Relaxed surfaces of HfZr2C2 (C2/c)

Miller indices refer to the conventional cell with roughly a = 5.7 Å, b = 10.0 Å, c = 5.7 Å, beta = 108.7°. A slab's termination, or an adsorbate's site, needn't be the most stable one. Unless it was free, the lattice is the bulk crystal's, which may come from another functional.

A (10-1) slab (16 C, 8 Hf and 16 Zr atoms), relaxed in r2SCAN:
40
Lattice="6.6695 0 0 0 9.9794 0 0 0 22.012" pbc="T T F"
C 0.822 0.819 7.547
C 4.181 0.817 7.513
C 0.846 4.172 7.513
C 4.156 4.17 7.547
Zr 2.501 2.489 7.602
Zr 5.836 2.501 7.602
Hf 2.501 5.643 7.624
Zr 5.836 5.666 7.596
Zr 2.501 9.303 7.596
Hf 5.836 9.326 7.624
C 2.51 5.776 9.8
C 5.825 5.779 9.82
Zr 0.833 7.475 9.813
Zr 4.168 7.494 9.813
C 2.491 9.191 9.82
C 5.845 9.193 9.8
Hf 0.836 0.714 9.887
Zr 4.165 0.75 9.888
Zr 0.83 4.239 9.888
Hf 4.171 4.275 9.887
Zr 2.503 5.74 12.124
Hf 5.832 5.704 12.125
Zr 5.838 9.229 12.124
Hf 2.497 9.265 12.125
C 0.843 0.789 12.192
C 4.158 0.786 12.212
Zr 2.5 2.505 12.2
Zr 5.835 2.485 12.2
C 0.823 4.203 12.212
C 4.177 4.201 12.192
Zr 0.832 0.677 14.416
Hf 4.167 0.654 14.388
Hf 0.832 4.336 14.388
Zr 4.167 4.313 14.416
Zr 0.832 7.491 14.41
Zr 4.167 7.478 14.41
C 2.487 5.807 14.499
C 5.846 5.809 14.465
C 2.511 9.16 14.465
C 5.822 9.162 14.499

A (10-1) slab with H added as an adsorbate (16 C, 1 H, 8 Hf and 16 Zr atoms), relaxed in r2SCAN with the first 20 atoms held:
41
Lattice="6.6695 0 0 0 9.9794 0 0 0 22.012" pbc="T T F"
C 0.822 0.819 6.297
C 4.181 0.817 6.263
C 0.846 4.172 6.263
C 4.156 4.17 6.297
Zr 5.836 5.666 6.346
Zr 2.501 9.303 6.346
Zr 2.501 2.489 6.352
Zr 5.836 2.501 6.352
Hf 2.501 5.643 6.374
Hf 5.836 9.326 6.374
C 2.51 5.776 8.55
C 5.845 9.193 8.55
Hf 0.836 0.714 8.637
Zr 4.165 0.75 8.638
Zr 0.83 4.239 8.638
Hf 4.171 4.275 8.637
C 5.825 5.779 8.57
Zr 0.833 7.475 8.563
Zr 4.168 7.494 8.563
C 2.491 9.191 8.57
C 0.843 0.796 10.935
Zr 2.5 2.506 10.904
Zr 5.834 2.485 10.932
C 4.178 4.194 10.934
Zr 2.505 5.739 10.878
Hf 5.829 5.701 10.873
Zr 5.841 9.232 10.872
Hf 2.495 9.268 10.879
C 4.158 0.788 10.958
C 0.821 4.202 10.958
Hf 4.184 0.642 13.137
H 2.493 2.505 13.097
Hf 0.817 4.347 13.136
Zr 0.835 7.492 13.132
Zr 4.164 7.476 13.132
Zr 0.819 0.67 13.165
Zr 4.179 4.32 13.164
C 5.846 5.807 13.222
C 2.513 9.178 13.235
C 2.486 5.793 13.265
C 5.822 9.161 13.251

A (10-1) slab with Cl added as an adsorbate (16 C, 1 Cl, 8 Hf and 16 Zr atoms), relaxed in r2SCAN with the first 20 atoms held:
41
Lattice="6.6695 0 0 0 9.9794 0 0 0 22.012" pbc="T T F"
C 0.822 0.819 6.297
C 4.181 0.817 6.263
C 0.846 4.172 6.263
C 4.156 4.17 6.297
Zr 5.836 5.666 6.346
Zr 2.501 9.303 6.346
Zr 2.501 2.489 6.352
Zr 5.836 2.501 6.352
Hf 2.501 5.643 6.374
Hf 5.836 9.326 6.374
C 2.51 5.776 8.55
C 5.845 9.193 8.55
Hf 0.836 0.714 8.637
Zr 4.165 0.75 8.638
Zr 0.83 4.239 8.638
Hf 4.171 4.275 8.637
C 5.825 5.779 8.57
Zr 0.833 7.475 8.563
Zr 4.168 7.494 8.563
C 2.491 9.191 8.57
Zr 2.5 2.506 10.829
C 0.842 0.795 10.941
C 4.18 4.195 10.941
Zr 2.505 5.734 10.871
Hf 5.835 5.706 10.863
Zr 5.835 9.226 10.863
Hf 2.495 9.272 10.872
C 4.153 0.795 10.97
Zr 5.835 2.484 10.963
C 0.826 4.196 10.969
Hf 4.178 0.608 13.15
Hf 0.822 4.38 13.149
Zr 0.829 7.491 13.114
Zr 4.171 7.477 13.114
Zr 0.807 0.633 13.171
Zr 4.191 4.355 13.171
C 2.492 5.821 13.232
C 5.849 5.816 13.23
C 2.507 9.147 13.202
C 5.82 9.149 13.262
Cl 2.501 2.489 14.251

A (10-1) slab with Cl added as an adsorbate (16 C, 1 Cl, 8 Hf and 16 Zr atoms), relaxed in r2SCAN with the first 20 atoms held:
41
Lattice="6.6695 0 0 0 9.9794 0 0 0 22.012" pbc="T T F"
C 0.822 0.819 6.297
C 4.181 0.817 6.263
C 0.846 4.172 6.263
C 4.156 4.17 6.297
Zr 5.836 5.666 6.346
Zr 2.501 9.303 6.346
Zr 2.501 2.489 6.352
Zr 5.836 2.501 6.352
Hf 2.501 5.643 6.374
Hf 5.836 9.326 6.374
C 2.51 5.776 8.55
C 5.845 9.193 8.55
Hf 0.836 0.714 8.637
Zr 4.165 0.75 8.638
Zr 0.83 4.239 8.638
Hf 4.171 4.275 8.637
C 5.825 5.779 8.57
Zr 0.833 7.475 8.563
Zr 4.168 7.494 8.563
C 2.491 9.191 8.57
C 0.843 0.78 10.943
Zr 2.498 2.504 10.94
Zr 5.837 2.485 10.941
C 4.177 4.188 10.946
Zr 2.513 5.732 10.88
Hf 5.822 5.697 10.881
Zr 5.827 9.237 10.881
Hf 2.508 9.272 10.882
C 4.158 0.799 10.968
C 0.823 4.21 10.955
Hf 0.833 4.334 13.119
Zr 0.833 0.672 13.159
Hf 4.169 0.682 13.202
Zr 4.165 4.262 13.224
C 2.491 5.806 13.247
C 5.843 5.808 13.215
Zr 0.833 7.485 13.191
Zr 4.168 7.471 13.201
C 2.51 9.154 13.217
C 5.825 9.155 13.249
Cl 4.153 2.392 15.158

A (10-1) slab (16 C, 8 Hf and 16 Zr atoms), relaxed in RPBE:
40
Lattice="6.7072 0 0 0 10.0346 0 0 0 22.0583" pbc="T T F"
C 0.829 0.829 7.534
C 4.201 0.826 7.505
C 0.848 4.191 7.505
C 4.183 4.188 7.534
Zr 2.515 2.504 7.607
Zr 5.869 2.514 7.607
Hf 2.515 5.676 7.62
Zr 5.869 5.69 7.596
Zr 2.516 9.362 7.596
Hf 5.869 9.376 7.62
C 2.522 5.814 9.818
C 5.861 5.816 9.834
Zr 0.838 7.518 9.82
Zr 4.191 7.534 9.82
C 2.507 9.236 9.834
C 5.876 9.238 9.818
Hf 0.841 0.723 9.9
Zr 4.189 0.748 9.9
Zr 0.835 4.27 9.9
Hf 4.194 4.294 9.9
C 0.845 0.799 12.224
C 4.184 0.797 12.24
Zr 2.515 2.516 12.238
Zr 5.868 2.501 12.238
C 0.83 4.221 12.24
C 4.199 4.219 12.224
Hf 5.865 5.74 12.158
Zr 2.517 5.765 12.158
Hf 2.512 9.312 12.158
Zr 5.871 9.287 12.158
Hf 4.191 0.659 14.439
Hf 0.837 4.358 14.439
Zr 0.837 0.672 14.463
Zr 4.191 4.345 14.463
C 5.877 5.846 14.524
Zr 0.837 7.531 14.452
Zr 4.191 7.521 14.452
C 2.523 9.205 14.524
C 2.505 5.843 14.553
C 5.858 9.209 14.553

A (10-1) slab with H added as an adsorbate (16 C, 1 H, 8 Hf and 16 Zr atoms), relaxed in RPBE with the first 20 atoms held:
41
Lattice="6.7072 0 0 0 10.0346 0 0 0 22.0583" pbc="T T F"
C 0.829 0.829 6.284
C 4.201 0.826 6.255
C 0.848 4.191 6.255
C 4.183 4.188 6.284
Zr 5.869 5.69 6.346
Zr 2.516 9.362 6.346
Zr 2.515 2.504 6.357
Zr 5.869 2.514 6.357
Hf 2.515 5.676 6.37
Hf 5.869 9.376 6.37
C 2.522 5.814 8.568
C 5.861 5.816 8.584
Zr 0.838 7.518 8.57
Zr 4.191 7.534 8.57
C 2.507 9.236 8.584
C 5.876 9.238 8.568
Hf 0.841 0.723 8.65
Zr 4.189 0.748 8.65
Zr 0.835 4.27 8.65
Hf 4.194 4.294 8.65
Zr 2.514 2.517 10.948
Hf 5.863 5.738 10.905
Zr 2.519 5.764 10.911
Hf 2.51 9.314 10.911
Zr 5.874 9.289 10.906
C 0.845 0.806 10.966
C 4.185 0.798 10.985
Zr 5.868 2.501 10.973
C 0.828 4.22 10.985
C 4.2 4.212 10.966
Hf 4.211 0.644 13.187
Zr 0.824 0.663 13.21
H 2.507 2.519 13.157
Hf 0.82 4.373 13.186
Zr 4.203 4.355 13.211
Zr 0.841 7.532 13.176
Zr 4.187 7.519 13.176
C 2.504 5.828 13.319
C 5.876 5.846 13.279
C 2.525 9.224 13.293
C 5.859 9.206 13.305

A (10-1) slab with H added as an adsorbate (16 C, 1 H, 8 Hf and 16 Zr atoms), relaxed in RPBE with the first 20 atoms held:
41
Lattice="6.7072 0 0 0 10.0346 0 0 0 22.0583" pbc="T T F"
C 0.829 0.829 6.284
C 4.201 0.826 6.255
C 0.848 4.191 6.255
C 4.183 4.188 6.284
Zr 5.869 5.69 6.346
Zr 2.516 9.362 6.346
Zr 2.515 2.504 6.357
Zr 5.869 2.514 6.357
Hf 2.515 5.676 6.37
Hf 5.869 9.376 6.37
C 2.522 5.814 8.568
C 5.861 5.816 8.584
Zr 0.838 7.518 8.57
Zr 4.191 7.534 8.57
C 2.507 9.236 8.584
C 5.876 9.238 8.568
Hf 0.841 0.723 8.65
Zr 4.189 0.748 8.65
Zr 0.835 4.27 8.65
Hf 4.194 4.294 8.65
Hf 5.876 5.736 10.918
Zr 2.506 5.761 10.918
Hf 2.503 9.316 10.918
Zr 5.88 9.292 10.918
C 0.845 0.817 10.974
C 4.184 0.79 10.978
Zr 2.526 2.515 10.951
Zr 5.857 2.5 10.951
C 0.83 4.203 10.993
C 4.199 4.23 10.969
Hf 4.192 0.672 13.173
Hf 0.839 4.284 13.234
Zr 4.191 4.337 13.205
Zr 0.838 7.538 13.235
Zr 4.191 7.526 13.223
Zr 0.837 0.772 13.253
C 2.509 5.827 13.315
C 5.874 5.829 13.287
C 2.523 9.223 13.283
C 5.86 9.226 13.312
H 0.835 2.575 14.454

A (10-1) slab with H added as an adsorbate (16 C, 1 H, 8 Hf and 16 Zr atoms), relaxed in RPBE with the first 20 atoms held:
41
Lattice="6.7072 0 0 0 10.0346 0 0 0 22.0583" pbc="T T F"
C 0.829 0.829 6.284
C 4.201 0.826 6.255
C 0.848 4.191 6.255
C 4.183 4.188 6.284
Zr 5.869 5.69 6.346
Zr 2.516 9.362 6.346
Zr 2.515 2.504 6.357
Zr 5.869 2.514 6.357
Hf 2.515 5.676 6.37
Hf 5.869 9.376 6.37
C 2.522 5.814 8.568
C 5.861 5.816 8.584
Zr 0.838 7.518 8.57
Zr 4.191 7.534 8.57
C 2.507 9.236 8.584
C 5.876 9.238 8.568
Hf 0.841 0.723 8.65
Zr 4.189 0.748 8.65
Zr 0.835 4.27 8.65
Hf 4.194 4.294 8.65
Hf 5.864 5.745 10.908
Zr 2.518 5.756 10.902
Hf 2.511 9.316 10.905
Zr 5.873 9.302 10.92
C 0.843 0.809 10.968
C 4.188 0.804 10.988
Zr 2.515 2.519 10.982
Zr 5.869 2.511 10.989
C 0.827 4.222 10.985
C 4.202 4.216 10.967
Zr 0.878 7.524 13.125
Zr 4.146 7.512 13.125
Zr 0.886 0.724 13.203
Hf 4.143 0.71 13.181
Hf 0.834 4.371 13.189
Zr 4.193 4.357 13.214
C 5.876 5.845 13.277
C 2.504 5.862 13.298
C 2.522 9.23 13.271
C 5.854 9.291 13.369
H 5.863 8.625 14.3

A (10-1) slab with OH added as an adsorbate (16 C, 1 H, 8 Hf, 1 O and 16 Zr atoms), relaxed in RPBE with the first 20 atoms held:
42
Lattice="6.7072 0 0 0 10.0346 0 0 0 22.0583" pbc="T T F"
C 0.829 0.829 6.284
C 4.201 0.826 6.255
C 0.848 4.191 6.255
C 4.183 4.188 6.284
Zr 5.869 5.69 6.346
Zr 2.516 9.362 6.346
Zr 2.515 2.504 6.357
Zr 5.869 2.514 6.357
Hf 2.515 5.676 6.37
Hf 5.869 9.376 6.37
C 2.522 5.814 8.568
C 5.861 5.816 8.584
Zr 0.838 7.518 8.57
Zr 4.191 7.534 8.57
C 2.507 9.236 8.584
C 5.876 9.238 8.568
Hf 0.841 0.723 8.65
Zr 4.189 0.748 8.65
Zr 0.835 4.27 8.65
Hf 4.194 4.294 8.65
Hf 5.855 5.733 10.918
Zr 2.528 5.758 10.916
Hf 2.524 9.317 10.916
Zr 5.857 9.293 10.918
C 0.846 0.789 10.969
C 4.184 0.813 10.995
Zr 2.508 2.516 10.96
Zr 5.876 2.501 10.963
C 0.83 4.226 10.979
C 4.2 4.203 10.977
Zr 0.842 0.664 13.199
Hf 0.84 4.358 13.169
Zr 0.839 7.525 13.227
Zr 4.192 7.514 13.248
Hf 4.185 0.722 13.254
Zr 4.183 4.261 13.268
C 2.51 5.837 13.31
C 5.869 5.831 13.284
C 2.52 9.203 13.286
C 5.858 9.217 13.318
O 4.134 2.426 14.662
H 4.85 2.423 15.324
